Relaxed structures: Fm-3m InTe(100) on P21212 Pd7Se4(010)

8 cells of InTe(100) on 4 of Pd7Se4(010), with [01-1] along [101]; the film is strained by +0.4% and −3.6% in the plane and +1.1% along its normal. The learned potential PET-MAD placed the film on the substrate, for up to three pairs of terminations. DFT then relaxed up to 6 Å on each side of the interface, with the rest of the substrate held and the rest of the film rigid, and the same atoms of each slab alone.

The interface (32 In, 84 Pd, 48 Se and 32 Te atoms), relaxed in r2SCAN+rVV10:
196
Lattice="5.3149 6.9878 0 -15.9448 6.9878 0 0 0 40.32" pbc="T T F"
Se -4.242 2.273 7.148
Se 1.073 2.273 7.148
Se -9.557 9.261 7.148
Se -4.242 9.261 7.148
Pd -7.952 4.08 7.495
Pd -2.638 4.08 7.495
Pd 2.677 4.08 7.495
Pd -7.952 11.068 7.495
Se -11.602 5.826 7.752
Se -6.287 5.826 7.752
Se -0.972 5.826 7.752
Se 4.343 5.826 7.752
Pd -13.288 7.596 7.887
Pd -7.973 7.596 7.887
Pd -2.658 7.596 7.887
Pd 2.657 7.596 7.887
Pd -0.751 2.535 8.709
Pd -11.381 9.523 8.709
Pd -6.066 9.523 8.709
Pd -0.751 9.523 8.709
Pd -9.896 4.812 9.206
Pd -4.581 4.812 9.206
Pd 0.734 4.812 9.206
Pd -9.896 11.8 9.206
Se -7.937 3.479 10.014
Se -2.622 3.479 10.014
Se -13.252 10.467 10.014
Se -7.937 10.467 10.014
Se -14.224 6.947 10.067
Se -8.909 6.947 10.067
Se -3.594 6.947 10.067
Se 1.721 6.947 10.067
Pd -11.583 6.966 10.077
Pd -6.268 6.966 10.077
Pd -0.953 6.966 10.077
Pd 4.362 6.966 10.077
Pd -4.495 2.156 10.921
Pd 0.82 2.156 10.921
Pd -9.81 9.143 10.921
Pd -4.495 9.143 10.921
Pd -6.178 4.384 11.41
Pd -0.863 4.384 11.41
Pd -11.492 11.372 11.41
Pd -6.178 11.372 11.41
Se -0.977 1.223 12.312
Se -11.607 8.21 12.312
Se -6.292 8.21 12.312
Se -0.977 8.21 12.312
Pd -13.253 6.382 12.373
Pd -7.938 6.382 12.373
Pd -2.623 6.382 12.373
Pd 2.692 6.382 12.373
Pd -2.692 2.888 12.867
Se -9.652 4.716 12.928
Se -4.338 4.716 12.928
Se 0.977 4.716 12.928
Pd -13.322 9.876 12.867
Pd -8.007 9.876 12.867
Pd -2.692 9.876 12.867
Se -9.652 11.704 12.928
Pd -15.083 7.872 13.829
Pd -9.768 7.872 13.829
Pd -4.454 7.872 13.829
Pd 0.861 7.872 13.829
Pd -11.422 5.668 14.341
Pd -6.107 5.668 14.341
Pd -0.792 5.668 14.341
Pd -11.422 12.655 14.341
Se -7.065 3.494 15.195
Pd -4.376 3.494 15.195
Se -1.75 3.494 15.195
Pd 0.939 3.494 15.195
Se -13.29 6.988 15.195
Se -7.975 6.988 15.195
Se -2.66 6.988 15.195
Se 2.655 6.988 15.195
Se -12.38 10.482 15.195
Pd -9.691 10.482 15.195
Se -7.065 10.482 15.195
Pd -4.376 10.482 15.195
Pd -0.792 1.32 16.048
Pd -11.422 8.308 16.048
Pd -6.107 8.308 16.048
Pd -0.792 8.308 16.048
Pd -9.753 6.071 16.543
Pd -4.442 6.095 16.545
Pd 0.838 6.071 16.523
Pd -9.766 13.056 16.539
Se -4.301 2.24 17.418
Se 0.905 2.291 17.5
Pd -7.91 4.037 17.536
Pd -2.721 4.086 17.542
Pd 2.561 4.08 17.535
Se -9.735 9.321 17.495
Se -4.337 9.28 17.457
Pd -8.028 11.084 17.556
Pd 2.728 7.542 17.889
Pd -7.966 7.677 17.948
Se -0.974 5.707 18.043
Se -11.627 5.77 18.012
Se -6.305 5.83 18.025
Pd -13.284 7.635 17.968
Pd -2.617 7.604 18
Se -11.594 12.643 18.035
Pd -0.944 2.628 19.044
Pd -0.721 9.592 19.026
Pd -6.125 9.714 19.017
Pd -11.579 9.684 19.073
Pd -9.765 4.906 19.375
Pd -4.595 4.873 19.508
Pd 0.757 4.74 19.571
Pd -9.846 11.802 19.608
Se 1.812 6.957 20.086
Pd -11.544 7.045 20.246
Pd -0.948 6.962 20.23
Pd 4.412 6.957 20.206
Se -14.222 7.058 20.211
Se -8.949 7.194 20.193
Pd -6.123 7.249 20.224
Se -7.816 3.62 20.273
Se -3.541 7.045 20.257
Se -2.764 3.553 20.418
Se -7.922 10.602 20.405
Se 2.579 3.473 20.56
Pd -4.271 9.22 21.233
Pd 0.588 2.114 21.326
Pd -9.882 9.276 21.267
Pd 0.848 8.935 21.417
Pd -5.912 11.489 21.636
Pd -0.925 4.492 21.847
Pd -6.35 4.938 21.751
Pd -11.525 11.4 21.944
In -1.839 1.267 22.312
In -6.525 8.838 22.444
In -8.88 5.575 22.475
In -12.079 8.402 22.484
Te -0.359 7.002 22.806
In -9.373 11.741 23.373
In -5.565 3.167 23.586
In 0.843 4.025 23.729
Te -11.949 5.591 23.829
Te -5.645 6.314 23.828
Te -14.643 8.202 23.807
Te -9.006 8.587 23.799
Te -3.333 9.747 23.81
Te 3.22 5.614 23.906
Te -2.374 3.645 23.97
In -2.903 6.87 24.05
In 0.48 7.199 26.049
Te -5.386 3.254 26.721
In -12.296 11.545 26.721
In -11.657 5.41 26.772
In -5.708 6.282 26.84
In -14.967 8.093 26.802
In -9.008 8.904 26.782
In -3.113 9.83 26.779
Te -9.365 11.956 26.772
In -2.345 3.656 26.911
Te 0.653 4.169 26.893
Te -2.669 6.744 26.985
Te -11.951 8.506 27.007
Te -8.695 5.861 27.075
Te -6.075 9.342 27.062
Te 3.345 7.671 27.182
Te -2.357 3.704 30.062
Te -11.658 5.45 30.062
Te -5.679 6.324 30.062
Te 0.3 7.197 30.062
Te -14.98 8.071 30.062
Te -9.001 8.944 30.062
Te -3.022 9.818 30.062
Te -12.323 11.565 30.062
In -5.349 3.264 30.276
In 0.63 4.138 30.276
In -8.671 5.885 30.276
In -2.692 6.758 30.276
In 3.287 7.632 30.276
In -11.993 8.505 30.276
In -6.014 9.379 30.276
In -9.336 11.999 30.276
In -2.364 3.705 33.075
In -11.665 5.452 33.075
In -5.686 6.326 33.075
In 0.294 7.199 33.075
In -14.987 8.073 33.075
In -9.008 8.946 33.075
In -3.028 9.82 33.075
In -12.329 11.567 33.075
Te -5.353 3.273 33.41
Te 0.627 4.146 33.41
Te -8.674 5.893 33.41
Te -2.695 6.767 33.41
Te 3.284 7.64 33.41
Te -11.996 8.514 33.41
Te -6.017 9.387 33.41
Te -9.339 12.007 33.41

The strained slab of Fm-3m InTe(100) alone (32 In and 32 Te atoms), relaxed in r2SCAN+rVV10:
64
Lattice="5.3149 6.9878 0 -15.9448 6.9878 0 0 0 23.04" pbc="T T F"
Te -2.385 3.713 6.517
Te -11.687 5.46 6.517
Te -5.707 6.334 6.517
Te 0.272 7.207 6.517
Te -15.008 8.081 6.517
Te -9.029 8.954 6.517
Te -3.05 9.828 6.517
Te -12.351 11.575 6.517
In -5.375 3.277 6.888
In 0.604 4.151 6.888
In -8.697 5.898 6.888
In -2.718 6.771 6.888
In 3.262 7.644 6.888
In -12.019 8.518 6.888
In -6.039 9.392 6.888
In -9.361 12.012 6.888
In -2.386 3.718 9.635
In -11.687 5.465 9.635
In -5.707 6.338 9.635
In 0.272 7.211 9.635
In -15.008 8.085 9.635
In -9.029 8.958 9.635
In -3.05 9.832 9.635
In -12.351 11.579 9.635
Te -5.375 3.282 9.904
Te 0.604 4.155 9.904
Te -8.697 5.902 9.904
Te -2.718 6.776 9.904
Te 3.261 7.649 9.904
Te -12.019 8.523 9.904
Te -6.04 9.396 9.904
Te -9.362 12.016 9.904
Te -2.381 3.719 13.063
Te -11.682 5.466 13.063
Te -5.703 6.339 13.063
Te 0.276 7.213 13.063
Te -15.004 8.086 13.063
Te -9.025 8.96 13.063
Te -3.046 9.833 13.063
Te -12.347 11.58 13.063
In -5.373 3.28 13.278
In 0.606 4.153 13.278
In -8.695 5.9 13.278
In -2.716 6.774 13.278
In 3.263 7.647 13.278
In -12.017 8.52 13.278
In -6.038 9.394 13.278
In -9.36 12.014 13.278
In -2.388 3.721 16.077
In -11.689 5.468 16.077
In -5.71 6.341 16.077
In 0.27 7.215 16.077
In -15.011 8.088 16.077
In -9.031 8.962 16.077
In -3.052 9.835 16.077
In -12.353 11.582 16.077
Te -5.377 3.288 16.412
Te 0.603 4.161 16.412
Te -8.698 5.908 16.412
Te -2.719 6.782 16.412
Te 3.26 7.655 16.412
Te -12.02 8.529 16.412
Te -6.041 9.402 16.412
Te -9.363 12.023 16.412

The interface (32 In, 84 Pd, 48 Se and 32 Te atoms), relaxed in r2SCAN+rVV10:
196
Lattice="5.3149 6.9878 0 -15.9448 6.9878 0 0 0 40.32" pbc="T T F"
Pd 0.593 1.115 7.003
Pd -10.037 8.103 7.003
Pd -4.722 8.103 7.003
Pd 0.593 8.103 7.003
Pd -11.416 5.773 7.454
Pd -6.101 5.773 7.454
Pd -0.786 5.773 7.454
Pd -11.416 12.761 7.454
Se -13.387 7.109 7.825
Se -8.072 7.109 7.825
Se -2.757 7.109 7.825
Se 2.558 7.109 7.825
Se -7.178 3.689 8.079
Se -1.863 3.689 8.079
Se -12.492 10.677 8.079
Se -7.177 10.677 8.079
Pd -4.556 3.623 8.276
Pd 0.759 3.623 8.276
Pd -9.871 10.611 8.276
Pd -4.556 10.61 8.276
Pd -1.075 1.47 9.028
Pd -11.704 8.457 9.028
Pd -6.389 8.457 9.028
Pd -1.075 8.457 9.028
Pd -9.697 6.243 9.431
Pd -4.382 6.243 9.431
Pd 0.932 6.243 9.431
Pd -9.697 13.231 9.431
Se -4.375 2.231 10.372
Se 0.94 2.231 10.372
Pd -7.97 4.105 10.419
Pd -2.655 4.105 10.419
Pd 2.66 4.105 10.419
Se -9.689 9.219 10.372
Se -4.375 9.219 10.372
Pd -7.97 11.093 10.419
Se -11.56 5.811 10.965
Se -6.245 5.811 10.965
Se -0.93 5.811 10.965
Se 4.385 5.811 10.965
Pd -13.278 7.606 11.025
Pd -7.964 7.606 11.025
Pd -2.649 7.606 11.025
Pd 2.666 7.606 11.025
Pd -0.851 2.591 11.913
Pd -11.48 9.578 11.913
Pd -6.166 9.578 11.913
Pd -0.851 9.578 11.913
Pd -9.838 4.814 12.394
Pd -4.523 4.814 12.394
Pd 0.792 4.814 12.394
Pd -9.838 11.802 12.394
Se -7.97 3.494 13.247
Se -2.655 3.494 13.247
Se -14.195 6.988 13.247
Pd -11.569 6.988 13.247
Se -8.88 6.988 13.247
Pd -6.254 6.988 13.247
Se -3.565 6.988 13.247
Pd -0.939 6.988 13.247
Se 1.75 6.988 13.247
Pd 4.376 6.988 13.247
Se -13.284 10.482 13.247
Se -7.969 10.482 13.247
Pd -4.523 2.174 14.1
Pd 0.792 2.174 14.1
Pd -9.838 9.162 14.1
Pd -4.523 9.162 14.1
Pd -6.176 4.378 14.613
Pd -0.861 4.378 14.613
Pd -11.491 11.366 14.613
Pd -6.176 11.366 14.613
Se -0.977 1.223 15.514
Se -11.607 8.21 15.514
Se -6.292 8.21 15.514
Se -0.977 8.21 15.514
Pd -13.253 6.382 15.575
Pd -7.938 6.382 15.575
Pd -2.623 6.382 15.575
Pd 2.692 6.382 15.575
Pd -2.692 2.888 16.069
Se -9.652 4.716 16.13
Se -4.338 4.716 16.13
Se 0.977 4.716 16.13
Pd -13.322 9.876 16.069
Pd -8.007 9.876 16.069
Pd -2.692 9.876 16.069
Se -9.652 11.704 16.13
Pd -9.778 7.834 17.026
Pd -15.088 7.883 17.027
Pd -4.454 7.855 17.013
Pd 0.879 7.892 16.993
Pd -11.422 5.591 17.538
Pd -11.418 12.661 17.501
Pd -6.137 5.63 17.552
Pd -0.762 5.685 17.555
Se -1.684 3.471 18.348
Se -13.255 6.964 18.294
Se 2.67 7.035 18.337
Se -12.329 10.428 18.308
Pd -9.733 10.425 18.347
Se -7.114 3.462 18.44
Pd -4.316 3.519 18.4
Pd 0.961 3.478 18.401
Se -8.025 6.932 18.411
Se -2.671 6.971 18.383
Se -7.106 10.396 18.405
Pd -4.366 10.447 18.401
Pd -11.437 8.228 19.233
Pd -6.114 8.245 19.227
Pd -0.727 8.323 19.192
Pd -0.758 1.334 19.306
Pd -9.705 13.067 19.628
Pd 0.918 6.153 19.745
Pd -9.819 6.011 19.787
Pd -4.444 6.044 19.759
Pd 2.735 4.115 20.625
Se 1 2.39 20.732
Se -4.469 2.521 20.683
Pd -2.583 4.111 20.716
Se -9.854 9.256 20.729
Se -4.491 9.382 20.687
Pd -8.13 10.953 20.66
Pd -8.041 4.089 20.794
Se 4.283 5.967 20.999
Pd -2.713 7.771 21.009
Pd -8.04 7.661 21.13
Se -11.759 5.58 21.193
Se -6.346 5.795 21.238
Se -0.98 5.959 21.249
Pd -13.323 7.511 21.219
Pd 2.567 7.801 21.182
In -2.423 2.829 23.056
In -15.29 6.942 23.051
In -12.587 10.772 23.183
In -9.236 7.879 23.513
In -3.103 8.685 23.463
Te -8.839 4.75 23.688
Te -9.467 11.005 23.715
In 0.008 6.11 23.814
Te -12.208 7.759 23.804
Te -6.152 8.519 23.838
In -6.538 11.604 23.822
In -5.904 5.364 23.897
Te 0.33 3.15 24.034
Te 2.859 6.825 23.963
Te -0.154 9.341 23.958
Te -3.008 5.707 24.19
In -8.957 4.901 26.697
In -9.622 11.051 26.65
In -12.277 7.656 26.797
In -6.243 8.488 26.755
In -0.286 9.305 26.84
In 0.337 3.145 26.905
In 3.027 6.728 26.9
In -2.985 5.811 27.046
Te -9.226 8.017 27
Te -5.979 5.391 27.121
Te -6.62 11.533 27.076
Te -0.001 6.248 27.156
Te -15.257 7.126 27.199
Te -3.254 8.861 27.2
Te -12.603 10.667 27.16
Te -2.644 2.776 27.3
Te 0.363 3.214 30.204
Te -8.938 4.961 30.204
Te -2.959 5.834 30.204
Te 3.021 6.707 30.204
Te -12.26 7.581 30.204
Te -6.281 8.454 30.204
Te -0.301 9.328 30.204
Te -9.603 11.075 30.204
In -2.629 2.774 30.418
In -5.951 5.395 30.418
In 0.029 6.268 30.418
In -15.252 7.142 30.418
In -9.273 8.015 30.418
In -3.293 8.889 30.418
In -12.595 10.636 30.418
In -6.615 11.509 30.418
In 0.356 3.215 33.217
In -8.945 4.962 33.217
In -2.966 5.836 33.217
In 3.014 6.709 33.217
In -12.267 7.583 33.217
In -6.287 8.456 33.217
In -0.308 9.33 33.217
In -9.609 11.077 33.217
Te -2.632 2.783 33.552
Te -5.954 5.403 33.552
Te 0.025 6.277 33.552
Te -15.255 7.15 33.552
Te -9.276 8.024 33.552
Te -3.297 8.897 33.552
Te -12.598 10.644 33.552
Te -6.619 11.517 33.552
